Relaxed point defects in BaTiO3 (R3m)

Each is one defect in a periodic cell, named by the atoms that it adds and removes. Nearby atoms may have rearranged, and its site needn't be the most stable one. Unless it was free, the lattice is the bulk crystal's, which may come from another functional.

One Ti vacancy (Ba12O36Ti11, charge -4), loosely relaxed in r2SCAN:
59
Lattice="-5.68 6.5587 -4.6628 2.84 8.1984 4.6628 5.68 6.5587 -4.6628" pbc="T T T"
Ba 0.002 13.13 -9.197
O 1.586 12.193 -7.086
O -2.856 9.784 -6.949
O 2.861 9.788 -6.948
Ba 0.001 9.959 -6.932
Ba -2.731 11.523 -4.691
Ba 2.738 11.547 -4.684
Ba -0.014 16.291 -4.691
O -2.816 6.534 -4.646
Ba 0.003 6.549 -4.641
O 2.817 6.52 -4.626
O -1.428 8.972 -4.564
O 1.434 8.972 -4.568
O 4.25 9.073 -4.639
O 4.26 13.99 -4.582
O 2.855 16.444 -4.57
O 0.005 11.283 -4.46
O 1.552 14.048 -4.475
Ti 0.014 9.778 -3.493
Ti 5.666 9.814 -3.523
Ti 2.858 14.792 -3.532
O 4.098 5.624 -2.42
O 5.68 8.4 -2.425
Ba 0.005 13.116 -2.433
Ba 0.007 3.282 -2.324
O -1.377 5.746 -2.288
O 1.378 5.739 -2.278
Ba -2.946 8.132 -2.287
Ba 2.946 8.142 -2.262
O -4.226 10.706 -2.295
O 4.241 10.704 -2.311
Ba 5.674 13.112 -2.319
O 0.007 8.158 -2.221
O -1.462 10.628 -2.233
O 1.449 10.617 -2.243
O -2.851 13.108 -2.205
O 2.854 13.123 -2.244
O -1.42 15.594 -2.202
O 1.425 15.637 -2.232
O 4.287 15.623 -2.23
Ti -0.004 6.504 -1.195
Ti -2.846 11.468 -1.215
Ti 2.845 11.513 -1.175
Ti -0.001 16.399 -1.212
Ti 5.677 16.413 -1.197
O 1.428 2.525 0.023
O -0.01 4.998 0.021
Ba 0.015 9.838 0.005
O 4.222 12.24 0.023
O -1.385 12.286 0.01
O 1.459 12.272 0.007
O 7.067 12.26 0.028
O 1.414 7.393 0.098
O 2.824 9.828 0.099
O 4.128 7.45 0.209
Ti 2.816 8.199 1.144
Ti -0.051 13.14 1.107
Ti 5.726 13.118 1.128
O 1.392 9.025 2.464

One interstitial O atom (Ba12O37Ti12, charge -2), loosely relaxed in r2SCAN:
61
Lattice="-5.68 6.5587 -4.6628 2.84 8.1984 4.6628 5.68 6.5587 -4.6628" pbc="T T T"
O 1.39 12.306 -6.951
O -0.024 14.731 -6.95
O 2.858 9.829 -6.933
Ba 0.071 9.761 -6.801
Ti -0.051 13.066 -5.901
Ti -2.829 8.283 -5.842
Ti 2.86 8.285 -5.811
Ti 2.522 18.232 -5.615
O -1.439 9.006 -4.661
O 4.244 9.006 -4.659
O 4.142 14.02 -4.655
O -2.828 6.553 -4.602
Ba 0.025 6.58 -4.649
O 1.502 8.946 -4.625
O 0.018 11.462 -4.614
Ba 2.816 11.513 -4.642
O 1.401 13.958 -4.603
Ba -0.123 16.214 -4.612
O 2.73 16.472 -4.599
O 2.149 19.291 -4.034
Ti 2.771 14.822 -3.561
Ti -0.051 9.924 -3.379
Ti 5.667 9.955 -3.425
Ba 5.567 13.272 -2.494
O -4.243 10.558 -2.449
O -1.388 10.622 -2.351
O 0.063 18.017 -2.386
Ba 0.015 3.323 -2.326
O -1.424 5.759 -2.282
Ba -2.863 8.23 -2.318
O -0.022 8.193 -2.303
Ba 2.821 8.178 -2.341
O 1.38 10.632 -2.314
O 4.247 10.649 -2.32
Ba -0.067 13.135 -2.313
O 2.787 13.083 -2.292
O 1.4 15.551 -2.281
O 4.235 15.592 -2.309
O 1.341 5.776 -2.246
O 4.199 5.811 -2.156
Ti 0 6.542 -1.278
Ti 2.847 11.584 -1.126
O 6.318 11.878 -0.62
O 1.463 2.497 -0.063
Ba 0.066 0.204 -0.037
O -0.054 4.915 0.041
Ba 2.817 4.947 0.025
O 1.391 7.4 0.043
O 2.79 9.794 0.029
Ba -0.057 9.869 0.008
O -1.266 12.281 0.007
O 1.402 12.297 0.03
O 5.749 14.629 0.021
O 4.18 7.345 0.105
O 4.071 12.308 0.059
Ti 5.944 12.984 0.93
Ti 2.771 8.241 1.123
Ti -0.054 13.142 1.09
O 1.41 9.044 2.337
O 4.246 9.026 2.359
O 2.735 6.527 2.472

One interstitial Ba atom (Ba13O36Ti12, charge +2), loosely relaxed in r2SCAN:
61
Lattice="-5.68 6.5587 -4.6628 2.84 8.1984 4.6628 5.68 6.5587 -4.6628" pbc="T T T"
O 1.424 12.264 -6.993
O 2.747 9.818 -6.918
O -1.366 12.343 -6.916
O 0.065 14.687 -6.91
O 1.516 17.21 -6.88
O -2.744 9.776 -6.799
Ti 0.036 13.032 -5.91
Ba 0.526 16.032 -4.835
Ba -5.59 6.617 -4.7
Ba -2.836 11.429 -4.69
O 0 11.452 -4.656
Ba 2.806 11.494 -4.686
O -2.817 6.494 -4.601
Ba -0.078 6.629 -4.622
O -1.418 9.017 -4.569
O 1.359 9.036 -4.615
O 1.564 13.836 -4.643
O -1.395 13.918 -4.591
O 4.326 13.941 -4.591
O 2.982 16.344 -4.577
O 3.099 6.852 -4.494
O 4.263 9.147 -4.353
Ti 2.999 5.252 -3.653
Ti -0.01 9.826 -3.637
Ti 3.016 14.697 -3.573
Ti 5.76 9.815 -3.433
Ba -2.741 8.158 -2.367
O 1.374 10.707 -2.383
O 2.777 13.132 -2.391
Ba 5.778 13.069 -2.368
Ba -0.033 13.165 -2.376
Ba 2.824 18.024 -2.381
O 1.409 5.707 -2.279
O -1.431 5.773 -2.251
Ba 2.886 8.278 -2.279
O -1.408 10.698 -2.282
O -2.815 13.09 -2.254
O -1.398 15.591 -2.299
O 1.408 15.572 -2.264
O 0.047 8.189 -2.242
O 4.278 15.503 -2.231
O 4.22 10.74 -1.955
Ba -0.472 3.462 -1.739
Ti 2.618 11.603 -1.459
Ti -2.729 11.499 -1.257
Ti 5.612 16.334 -1.25
Ti 0.056 16.366 -1.257
Ti 0.115 6.613 -1.233
O 4.5 13.101 -0.224
O 2.58 9.529 -0.005
Ba 0.021 9.854 0.008
O -1.339 12.304 0.028
O 1.37 2.475 0.133
O 1.442 7.242 0.054
O 1.569 12.241 0.079
O 7.093 12.367 0.097
O 0.005 4.904 0.217
Ba 4.117 11.098 0.787
Ti 2.856 8.085 1.076
Ti -0.028 13.142 1.123
O 1.368 9.075 2.449

One interstitial Ba atom (Ba13O36Ti12, charge +3, atomic moments summing to 0.9 μB), loosely relaxed in r2SCAN:
61
Lattice="-5.68 6.5587 -4.6628 2.84 8.1984 4.6628 5.68 6.5587 -4.6628" pbc="T T T"
O 1.445 12.257 -6.985
O 2.779 9.773 -6.902
O -2.749 9.888 -6.871
O -1.332 12.382 -6.904
O 0.078 14.693 -6.893
O 1.485 17.201 -6.864
Ti 0.16 13.055 -5.857
Ba 0.487 16.021 -4.773
Ba -5.585 6.602 -4.694
O -0.018 11.443 -4.674
Ba 2.851 11.457 -4.697
O 1.523 13.797 -4.654
Ba -0.123 6.652 -4.635
O -1.461 9.032 -4.609
O 1.336 9.015 -4.627
Ba -2.839 11.471 -4.638
O -1.417 13.949 -4.567
O 4.302 13.909 -4.589
O 2.967 16.311 -4.578
O 3.05 6.762 -4.459
O -4.3 9.033 -4.535
O 1.446 18.866 -4.506
O 4.247 9.044 -4.378
Ti -0.036 9.818 -3.666
Ti 3.05 14.697 -3.546
Ti 3.16 5.106 -3.418
Ti 5.766 9.791 -3.424
Ba -2.742 8.16 -2.364
O 1.297 10.671 -2.428
O 2.745 13.132 -2.37
Ba 5.81 13.057 -2.399
Ba -0.071 13.187 -2.369
Ba 2.897 17.997 -2.361
O -1.423 5.728 -2.277
O 0.023 8.16 -2.264
Ba 2.876 8.246 -2.269
O -1.433 10.682 -2.285
O 1.366 15.611 -2.259
O 1.403 5.668 -2.232
O -2.812 13.098 -2.228
O 4.269 15.492 -2.245
O 4.17 10.768 -1.996
Ba -0.41 3.361 -1.748
Ti 2.523 11.549 -1.527
Ti 0.031 16.44 -1.283
Ti 0.112 6.59 -1.25
Ti -2.729 11.482 -1.244
Ti 5.628 16.325 -1.234
O 4.687 13.366 -0.19
O 1.432 7.285 0.049
O 2.6 9.612 -0.015
Ba 0.012 9.83 0.007
O 1.568 12.249 0.042
O -1.328 12.281 0.042
O -0.005 14.69 0.036
O -0.021 4.852 0.219
Ba 4.11 11.297 0.631
Ti 2.854 8.151 1.071
Ti 0.006 13.143 1.101
O 4.248 9.18 2.302
O 1.358 9.038 2.456

One interstitial Ti atom (Ba12O36Ti13, charge +4), loosely relaxed in r2SCAN:
61
Lattice="-5.68 6.5587 -4.6628 2.84 8.1984 4.6628 5.68 6.5587 -4.6628" pbc="T T T"
O 2.744 9.854 -6.955
O -1.373 12.255 -7.003
O 1.429 12.252 -6.979
O 0.039 14.59 -7
Ti 0.136 12.957 -5.907
Ba 0.39 15.898 -5.021
Ba -0.042 6.576 -4.656
O 0.031 11.433 -4.651
O 1.558 13.787 -4.652
O 2.949 16.349 -4.651
O 2.863 6.584 -4.623
O -1.417 9.039 -4.633
O 1.392 9.012 -4.6
Ba -2.82 11.515 -4.628
Ba 2.881 11.469 -4.645
O -1.413 13.931 -4.589
O 4.341 13.949 -4.555
O 4.263 9.08 -4.537
Ti 0.053 9.793 -3.612
Ti 5.729 9.854 -3.602
Ti 3.013 14.702 -3.533
Ti 2.846 5.256 -3.366
Ba -2.77 8.138 -2.385
Ba 0.068 13.126 -2.37
Ba 2.78 17.991 -2.383
O 0.004 8.243 -2.263
Ba 2.911 8.305 -2.28
O -4.136 10.677 -2.285
O -1.357 10.699 -2.306
O 1.495 10.682 -2.268
Ba 5.771 13.092 -2.278
O 4.274 15.575 -2.276
O 1.373 15.663 -2.305
O -1.355 5.829 -2.237
O 1.466 5.912 -2.222
O 4.314 10.75 -2.168
O -2.787 13.17 -2.233
O 2.891 13.152 -2.249
Ba -0.311 3.399 -2.129
O 2.542 3.432 -2.095
Ti -2.673 11.374 -1.311
Ti 2.843 11.498 -1.285
Ti -0.002 6.631 -1.233
Ti 5.654 16.371 -1.246
Ti 0.066 16.307 -1.116
Ba 0.018 0.058 -0.027
Ba 0.086 9.832 0.005
O -0.052 14.78 -0.032
O 1.372 2.454 0.087
O 0.052 4.931 0.092
O 1.525 7.523 0.101
O 3.139 10.018 0.15
O -1.508 12.317 0.055
O 1.283 12.323 0.059
O 6.405 11.927 0.303
O 3.969 12.458 0.318
Ti 4.754 10.996 1.005
Ti 2.938 8.142 1.115
Ti -0.094 13.007 1.069
O 4.378 9.303 2.199
O 1.388 9.118 2.441

O in place of one Ba atom (Ba11O37Ti12, charge -2), loosely relaxed in r2SCAN:
60
Lattice="-5.68 6.5587 -4.6628 2.84 8.1984 4.6628 5.68 6.5587 -4.6628" pbc="T T T"
O -2.807 9.771 -6.911
O 2.805 9.801 -6.924
O -1.428 12.285 -6.891
O 1.419 12.297 -6.903
O 1.409 17.228 -6.901
O -0.016 14.768 -6.805
Ti -0.014 13.113 -5.975
Ba 2.796 11.496 -4.655
O -2.767 6.491 -4.604
O 2.785 6.511 -4.582
O -1.422 9.017 -4.563
O 1.283 9.007 -4.581
O -0.021 11.448 -4.575
O 1.441 13.938 -4.555
O 4.252 13.904 -4.563
O 2.844 16.348 -4.572
Ba 0.001 16.39 -4.647
O 1.392 18.824 -4.596
O -3.957 9.022 -4.494
O 3.917 9.12 -4.515
Ti -0.038 9.815 -3.591
Ti 5.586 9.83 -3.479
Ti 2.872 14.769 -3.544
Ba -2.841 8.162 -2.283
Ba 2.82 8.162 -2.315
O 4.239 10.638 -2.252
O -2.852 13.069 -2.293
Ba -0.026 13.106 -2.333
Ba 5.692 13.144 -2.299
O 4.247 15.549 -2.265
O -1.333 15.57 -2.33
Ba 2.856 18.045 -2.347
O -1.389 5.74 -2.225
O 1.391 5.745 -2.223
O -0.016 8.16 -2.216
O -1.473 10.67 -2.236
O 1.436 10.655 -2.234
O 2.84 13.058 -2.223
O 1.446 15.56 -2.246
Ti 0.024 16.324 -1.296
Ti -0.004 6.545 -1.233
Ti -2.857 11.537 -1.247
Ti 2.791 11.474 -1.197
Ti 5.778 16.407 -1.186
O 0.376 1.936 -0.08
Ba 2.846 4.928 -0.01
Ba -0.009 9.832 0.027
Ba 2.854 14.733 0.011
O 0.009 4.799 0.091
O 1.427 7.374 0.114
O 4.206 7.374 0.087
O 2.836 9.801 0.086
O -1.392 12.266 0.059
O 1.405 12.273 0.076
O 4.292 12.288 0.094
Ti 2.846 8.189 1.141
Ti -0.098 13.143 1.055
Ti 5.76 13.14 1.053
Ba 2.839 11.489 2.321
O 1.391 9.059 2.388

O in place of one Ba atom (Ba11O37Ti12, charge -4), loosely relaxed in r2SCAN:
60
Lattice="-5.68 6.5587 -4.6628 2.84 8.1984 4.6628 5.68 6.5587 -4.6628" pbc="T T T"
O 0.016 13.138 -9.218
Ba 0.012 9.881 -6.994
O -2.824 9.841 -6.912
O 2.834 9.816 -6.886
O -1.459 12.279 -6.807
O 1.462 12.284 -6.793
O 0.012 14.675 -6.823
O 1.584 17.34 -6.777
Ti -0.004 12.989 -5.846
O -4.136 9 -4.689
O 4.141 8.982 -4.672
O -2.752 6.589 -4.593
Ba 0.003 6.614 -4.632
O 2.756 6.57 -4.589
O -1.387 9.114 -4.572
O 1.374 9.114 -4.558
Ba 2.944 11.448 -4.589
O -0.005 11.558 -4.551
O 4.241 14.029 -4.584
O 1.446 13.987 -4.549
O 2.862 16.417 -4.517
Ti 5.688 8.147 -4.043
Ti -2.916 5.055 -3.578
Ti -0.01 9.83 -3.498
Ti 2.828 14.799 -3.53
O -1.348 15.661 -2.38
Ba -0.006 3.375 -2.317
O -1.423 5.856 -2.265
O 1.413 5.851 -2.275
Ba -2.823 8.303 -2.268
O -0.013 8.339 -2.278
Ba 2.824 8.264 -2.288
Ba 5.69 13.073 -2.341
Ba -0.021 13.182 -2.302
O 1.437 15.628 -2.257
O -1.413 10.771 -2.228
O 1.408 10.755 -2.223
O 2.822 13.182 -2.22
O 4.253 15.595 -2.236
O 4.125 10.781 -2.129
Ti -0.038 16.419 -1.297
Ti 5.725 16.377 -1.278
Ti -0.003 6.539 -1.166
Ti 2.826 11.532 -1.168
Ti -2.834 11.654 -1.195
O 0.002 5.138 -0.054
Ba 5.687 9.89 -0.097
O 1.455 7.484 0.045
Ba -0.01 9.904 0.016
Ba 2.737 4.898 0.061
O 4.218 7.447 0.076
O 2.814 9.894 0.108
O -1.344 12.3 0.119
O 7.048 12.311 0.104
O 4.268 12.371 0.139
O 1.383 12.382 0.155
Ti 2.85 8.227 1.146
Ti 5.751 13.23 1.076
O 2.848 6.607 2.325
O 1.352 9.064 2.308

O in place of one Ba atom (Ba11O37Ti12, charge -1, atomic moments summing to 0.9 μB), loosely relaxed in r2SCAN:
60
Lattice="-5.68 6.5587 -4.6628 2.84 8.1984 4.6628 5.68 6.5587 -4.6628" pbc="T T T"
O -2.797 9.764 -6.901
O 2.809 9.813 -6.942
O -1.428 12.282 -6.892
O 1.423 12.298 -6.925
O 1.388 17.18 -6.942
O -0.056 14.765 -6.742
Ti -0.051 13.119 -5.947
O -4.089 9.011 -4.668
Ba 2.797 11.491 -4.651
O -2.775 6.508 -4.596
Ba 0.017 6.543 -4.648
O 2.803 6.518 -4.583
O -1.42 9.009 -4.571
O 1.337 9.026 -4.574
O 4.071 9.118 -4.589
O -0.018 11.442 -4.583
O -1.467 13.909 -4.563
O 1.458 13.928 -4.562
O 4.256 13.913 -4.579
O 2.842 16.344 -4.573
Ba -0.001 16.403 -4.642
O 1.392 18.813 -4.61
Ti -0.029 9.829 -3.579
Ti 2.86 14.755 -3.573
Ti 5.551 9.932 -3.377
Ba -2.858 8.193 -2.3
Ba 2.816 8.178 -2.336
O 4.26 10.638 -2.263
O -2.864 13.057 -2.282
Ba -0.034 13.098 -2.332
Ba 5.696 13.156 -2.302
O 1.464 15.535 -2.274
O -1.337 15.57 -2.31
O 4.28 15.567 -2.252
Ba 2.854 18.042 -2.347
O -1.399 5.74 -2.238
O 1.393 5.738 -2.231
O -0.018 8.156 -2.231
O -1.476 10.669 -2.242
O 1.437 10.658 -2.235
O 2.855 13.06 -2.229
Ti 0.063 16.304 -1.338
Ti 5.75 16.398 -1.25
Ti -0.015 6.542 -1.245
Ti -2.841 11.569 -1.216
Ti 2.732 11.532 -1.146
Ba 2.835 4.93 0.011
Ba -0.013 9.835 0.006
O -1.4 12.275 0.048
O 0.004 4.821 0.098
O 1.439 7.382 0.1
O 2.853 9.795 0.085
O 1.436 12.271 0.054
O 4.294 12.29 0.096
O 0.443 1.713 0.214
Ti 5.754 13.158 1.046
Ti 2.835 8.196 1.122
Ti -0.154 13.193 1.102
Ba 2.823 11.466 2.338
O 1.391 9.056 2.374

O in place of one Ba atom (Ba11O37Ti12, charge -3, atomic moments summing to 0.8 μB), loosely relaxed in r2SCAN:
60
Lattice="-5.68 6.5587 -4.6628 2.84 8.1984 4.6628 5.68 6.5587 -4.6628" pbc="T T T"
Ba 0.009 9.887 -6.989
O 2.851 9.824 -6.867
O -2.83 9.852 -6.903
O 0.018 14.676 -6.905
O -1.444 12.303 -6.819
O 1.445 12.293 -6.798
O 1.588 17.341 -6.769
Ti -0.012 12.99 -5.808
O -4.207 9.004 -4.67
O -2.873 6.606 -4.575
Ba -0.002 6.617 -4.627
O 2.834 6.589 -4.579
O 4.208 8.961 -4.644
O -1.4 9.104 -4.566
O 1.386 9.106 -4.559
Ba 2.941 11.446 -4.591
O -0.014 11.555 -4.56
O 1.434 13.991 -4.562
O 4.231 14.034 -4.582
O 2.853 16.41 -4.506
Ti 5.694 8.134 -4.066
Ti -2.924 5.045 -3.554
Ti -0.011 9.823 -3.491
Ti 2.83 14.789 -3.543
Ba -0.007 3.38 -2.324
O -1.423 5.867 -2.274
O 1.416 5.86 -2.283
Ba -2.825 8.304 -2.273
O -0.012 8.344 -2.277
Ba 2.82 8.274 -2.279
Ba 5.693 13.069 -2.342
Ba -0.029 13.178 -2.287
O -1.408 10.763 -2.225
O 1.404 10.762 -2.227
O 2.815 13.191 -2.226
O 1.416 15.628 -2.233
O 4.27 15.597 -2.227
O 4.116 10.789 -2.13
Ti -0.028 16.424 -1.305
Ti 5.707 16.374 -1.279
Ti 0.004 6.542 -1.176
Ti 2.814 11.537 -1.176
Ti -2.824 11.65 -1.196
O -0.002 5.147 -0.062
Ba 5.681 9.891 -0.109
Ba -0.004 9.91 0.016
O -2.754 14.593 0.019
Ba 2.733 4.899 0.064
O 1.459 7.494 0.054
O 4.236 7.46 0.061
O 2.81 9.907 0.115
O -1.341 12.281 0.143
O 7.058 12.32 0.107
O 4.281 12.394 0.134
O 1.375 12.416 0.152
Ti 5.754 13.226 1.083
Ti 2.847 8.235 1.15
O 2.859 6.6 2.31
O 1.372 9.064 2.345
O 4.326 9.113 2.3

O in place of one Ti atom (Ba12O37Ti11, charge -2), loosely relaxed in r2SCAN:
60
Lattice="-5.68 6.5587 -4.6628 2.84 8.1984 4.6628 5.68 6.5587 -4.6628" pbc="T T T"
O -2.807 9.841 -6.924
O 2.813 9.848 -6.934
O -1.285 12.073 -6.884
O 1.263 12.107 -6.902
O -0.02 12.856 -6.725
Ti 2.845 8.251 -5.863
Ba 2.736 11.533 -4.662
Ba 0.006 16.29 -4.691
O -2.888 6.54 -4.555
Ba 0.009 6.561 -4.634
O -1.432 8.957 -4.552
O 1.442 8.961 -4.552
O 4.258 9.102 -4.647
Ba -2.741 11.533 -4.647
O 4.273 13.979 -4.576
O 2.854 16.432 -4.559
O 1.398 18.839 -4.613
O 2.902 6.51 -4.538
O 1.563 14.028 -4.48
O 0.007 11.275 -4.403
Ti 5.689 9.85 -3.585
Ti -0.014 9.753 -3.514
Ti 2.859 14.751 -3.53
Ba -0.009 13.124 -2.465
O 5.686 8.57 -2.374
Ba 0.007 3.309 -2.325
O -1.454 5.76 -2.263
O 1.45 5.751 -2.26
Ba 2.952 8.149 -2.283
Ba -2.948 8.163 -2.273
O -4.2 10.766 -2.302
O 4.212 10.773 -2.296
Ba 5.691 13.132 -2.344
Ba 2.84 17.967 -2.288
O 0.009 8.149 -2.212
O -1.461 10.617 -2.212
O 1.463 10.629 -2.205
O -2.832 13.144 -2.221
O 2.839 13.132 -2.209
O -1.405 15.638 -2.221
O 1.398 15.605 -2.204
O 4.314 15.599 -2.195
Ti 2.843 11.44 -1.252
Ti -0.006 6.529 -1.189
Ti -2.845 11.462 -1.227
Ti -0.006 16.422 -1.219
O 1.428 2.542 0.012
O 0.001 5.023 0.024
Ba -0.002 9.824 0.002
O -1.382 12.308 0.036
O 1.413 7.432 0.085
O 2.83 9.901 0.093
O 1.393 12.34 0.059
O 4.291 12.309 0.073
O 4.119 7.49 0.174
Ti 0.021 13.084 1.015
Ti 5.663 13.054 1.045
Ti 2.818 8.214 1.118
O 1.386 9.076 2.45
Ba 2.846 8.225 4.628

O in place of one Ti atom (Ba12O37Ti11, charge -4), loosely relaxed in r2SCAN:
60
Lattice="-5.68 6.5587 -4.6628 2.84 8.1984 4.6628 5.68 6.5587 -4.6628" pbc="T T T"
O -1.003 11.943 -7.493
O 1.633 12.222 -7.058
Ba 0.1 9.799 -6.855
O -2.758 9.856 -6.921
Ti -2.807 8.24 -5.854
Ti 2.883 8.245 -5.814
Ba -5.584 6.684 -4.674
O -4.204 9.084 -4.653
Ba 2.747 11.555 -4.675
Ba 0.016 16.295 -4.673
O 1.383 18.727 -4.749
O 2.902 6.524 -4.567
Ba 0.024 6.581 -4.61
O 1.486 8.974 -4.574
O 4.276 9.106 -4.649
O 4.285 13.985 -4.571
O 2.906 16.43 -4.568
O -1.402 8.967 -4.534
O 0.022 11.285 -4.482
Ba -2.801 11.474 -4.519
O 1.576 14.042 -4.452
Ti 2.879 4.946 -3.48
Ti -2.885 4.973 -3.516
Ti 5.68 9.865 -3.456
Ti 2.885 14.781 -3.509
Ti -0.052 9.844 -3.438
O 5.677 8.393 -2.448
Ba 0.017 13.135 -2.413
O -2.786 3.237 -2.295
Ba 0.023 3.308 -2.303
O 1.297 5.721 -2.318
O -1.387 5.771 -2.274
Ba -2.934 8.142 -2.251
Ba 2.875 8.324 -2.292
O -4.196 10.669 -2.309
O 4.287 10.731 -2.296
Ba 5.704 13.145 -2.299
O 0.047 8.182 -2.207
O -1.398 10.615 -2.245
O 1.476 10.692 -2.224
O -2.815 13.115 -2.214
O 2.9 13.144 -2.218
O 1.474 15.647 -2.227
O 4.35 15.594 -2.21
O -1.348 15.663 -2.239
O 3.688 5.955 -1.989
Ti 0.012 6.523 -1.199
Ti -2.875 11.524 -1.101
Ti 2.835 11.55 -1.134
O 0.02 5.014 0.033
Ba 0.027 9.852 0.031
O -1.383 12.292 0.019
O 1.509 12.301 0.027
O 0.05 14.741 0.004
O 1.445 7.412 0.088
O 2.856 9.87 0.09
O 4.307 12.289 0.068
O 4.171 7.494 0.245
Ti 2.83 8.212 1.13
O 1.438 9.046 2.465

O in place of one Ti atom (Ba12O37Ti11, charge -1, atomic moments summing to 0.9 μB), loosely relaxed in r2SCAN:
60
Lattice="-5.68 6.5587 -4.6628 2.84 8.1984 4.6628 5.68 6.5587 -4.6628" pbc="T T T"
O -2.785 9.882 -6.929
O 2.793 9.888 -6.935
O -1.131 12.342 -6.891
O 1.138 12.35 -6.893
O 0.003 12.793 -6.269
Ti 2.838 8.253 -5.862
O 4.256 9.102 -4.656
Ba 2.772 11.517 -4.665
Ba 0.011 16.261 -4.714
O -2.883 6.535 -4.56
Ba 0.008 6.564 -4.65
O -1.432 8.956 -4.561
O 1.432 8.961 -4.559
Ba -2.776 11.514 -4.642
O 4.281 13.967 -4.585
O 2.852 16.425 -4.566
O 1.39 18.856 -4.571
O 2.889 6.505 -4.533
O 1.573 14.018 -4.485
O -0.002 11.262 -4.439
Ti 5.695 9.82 -3.58
Ti -0.013 9.746 -3.521
Ti 2.868 14.748 -3.535
Ba -0.012 13.115 -2.466
O 5.689 8.451 -2.448
Ba 0.003 3.286 -2.311
O -1.467 5.748 -2.277
O 1.456 5.738 -2.271
Ba -2.899 8.187 -2.292
Ba 2.905 8.162 -2.3
O -4.214 10.746 -2.28
O 4.228 10.73 -2.307
Ba 5.692 13.131 -2.348
Ba 2.84 17.974 -2.32
O 0.001 8.144 -2.227
O -1.462 10.645 -2.209
O 1.458 10.625 -2.229
O -2.843 13.135 -2.219
O 2.85 13.109 -2.221
O -1.394 15.643 -2.236
O 1.402 15.611 -2.217
O 4.311 15.613 -2.199
Ti 2.844 11.415 -1.287
Ti -0.001 6.525 -1.182
Ti -2.841 11.468 -1.213
Ti 0.003 16.415 -1.221
O 1.435 2.544 -0.003
O -0.001 5.005 0.012
Ba -0.012 9.812 0
O 1.414 12.315 0.032
O 4.27 12.277 0.05
O 1.403 7.414 0.077
O 2.827 9.888 0.076
O -1.383 12.329 0.086
O 4.109 7.472 0.169
Ti 5.585 13.014 1.018
Ti 0.099 13.058 0.996
Ti 2.814 8.213 1.111
O 1.371 9.086 2.442
Ba 2.838 8.218 4.617

O in place of one Ti atom (Ba12O37Ti11, charge -3, atomic moments summing to 0.9 μB), loosely relaxed in r2SCAN:
60
Lattice="-5.68 6.5587 -4.6628 2.84 8.1984 4.6628 5.68 6.5587 -4.6628" pbc="T T T"
O -0.918 12.061 -7.317
O 1.641 12.217 -7.077
Ba 0.097 9.787 -6.899
O 2.893 9.782 -6.947
O -2.738 9.885 -6.908
O 1.466 17.255 -6.907
Ti -2.818 8.254 -5.868
Ti 2.875 8.244 -5.839
Ba -5.602 6.657 -4.689
O -4.21 9.075 -4.651
Ba 2.74 11.538 -4.693
Ba 0.011 16.287 -4.694
Ba 0.014 6.59 -4.624
O 1.472 8.97 -4.585
O 4.279 9.101 -4.64
O 4.303 13.958 -4.601
O 2.902 16.419 -4.555
O 1.428 18.789 -4.634
O 2.932 6.5 -4.529
O -1.411 8.959 -4.546
O -0.004 11.273 -4.482
Ba -2.846 11.464 -4.507
O 1.59 14.032 -4.471
Ti -0.082 9.821 -3.47
Ti 5.642 9.839 -3.47
Ti 2.858 14.788 -3.505
O 5.67 8.397 -2.441
Ba -0.002 13.128 -2.426
Ba 0.005 3.306 -2.292
O 1.435 5.713 -2.315
O -1.34 5.761 -2.288
Ba -2.945 8.152 -2.27
Ba 2.844 8.318 -2.319
O 4.269 10.732 -2.3
Ba 5.704 13.137 -2.322
O 0.05 8.168 -2.22
O -1.418 10.614 -2.236
O 1.46 10.695 -2.229
O -2.824 13.112 -2.198
O 2.889 13.138 -2.224
O 1.47 15.635 -2.248
O 4.359 15.573 -2.202
O -1.344 15.675 -2.249
O 3.876 6.051 -1.842
Ti -0.023 6.546 -1.158
Ti 2.778 11.526 -1.194
Ti -2.874 11.516 -1.12
O 0.032 5.006 0.025
Ba 0.009 9.848 0.025
O -1.365 12.29 0.021
O 1.518 12.3 0.027
O 0.049 14.743 -0.007
O 1.444 7.414 0.08
O 2.849 9.883 0.08
O 4.333 12.291 0.073
O 4.154 7.496 0.238
Ti 2.823 8.232 1.116
Ti 5.611 13.091 1.107
Ti -0.036 13.175 1.106
O 1.439 9.04 2.461

Ba in place of one O atom (Ba13O35Ti12, charge +4), loosely relaxed in r2SCAN:
60
Lattice="-5.68 6.5587 -4.6628 2.84 8.1984 4.6628 5.68 6.5587 -4.6628" pbc="T T T"
Ba -0.009 9.843 -6.982
O 2.809 9.829 -6.886
O -1.376 12.315 -6.922
O 1.375 12.346 -6.926
O 0.016 14.804 -6.94
Ti -0.099 13.183 -5.905
Ba 2.718 11.536 -4.772
O -4.067 8.974 -4.736
Ba -2.771 11.503 -4.707
O 2.82 6.437 -4.577
O -2.875 6.561 -4.569
Ba 0.007 6.621 -4.613
O -1.34 9.026 -4.575
O -0.001 11.467 -4.57
O 1.445 9.05 -4.533
O 4.376 9.065 -4.489
O 1.493 13.924 -4.548
O 4.289 13.882 -4.54
O 2.896 16.312 -4.543
Ba 0.27 16.276 -4.391
Ti -0.019 9.848 -3.585
Ti -3.074 5.049 -3.498
Ti 2.902 14.699 -3.546
Ba 2.605 7.852 -2.38
Ba -0.083 13.122 -2.365
Ba -2.788 8.207 -2.277
O 7.038 10.62 -2.278
O -2.832 13.068 -2.277
Ba 5.804 13.284 -2.345
O -1.343 15.567 -2.28
O 0.057 17.966 -2.295
O 1.332 5.642 -2.243
O -1.457 5.747 -2.214
O -0.023 8.13 -2.212
O -1.459 10.674 -2.244
O 1.513 10.709 -2.169
O 2.896 13.027 -2.194
O 1.487 15.509 -2.211
O 4.318 15.59 -2.214
Ba 4.238 10.416 -2.114
Ti -2.834 11.496 -1.263
Ti 0.065 16.309 -1.27
Ti -0.096 6.499 -1.234
Ti 5.651 16.455 -1.249
Ti 2.413 11.776 -0.904
O 4.27 7.454 0
Ba -0.064 9.819 0.01
O 2.854 9.892 0.03
O 4.233 12.194 -0.003
O 7.048 12.252 0.032
Ba 8.447 14.73 -0.028
O 1.496 7.42 0.091
O -1.469 12.337 0.084
O 0.014 4.85 0.151
O 1.259 12.417 0.198
Ti 0.368 3.151 0.848
Ti 2.827 8.269 1.044
Ti 5.646 12.988 1.035
Ba 2.826 11.466 2.337
O 1.433 9.071 2.401
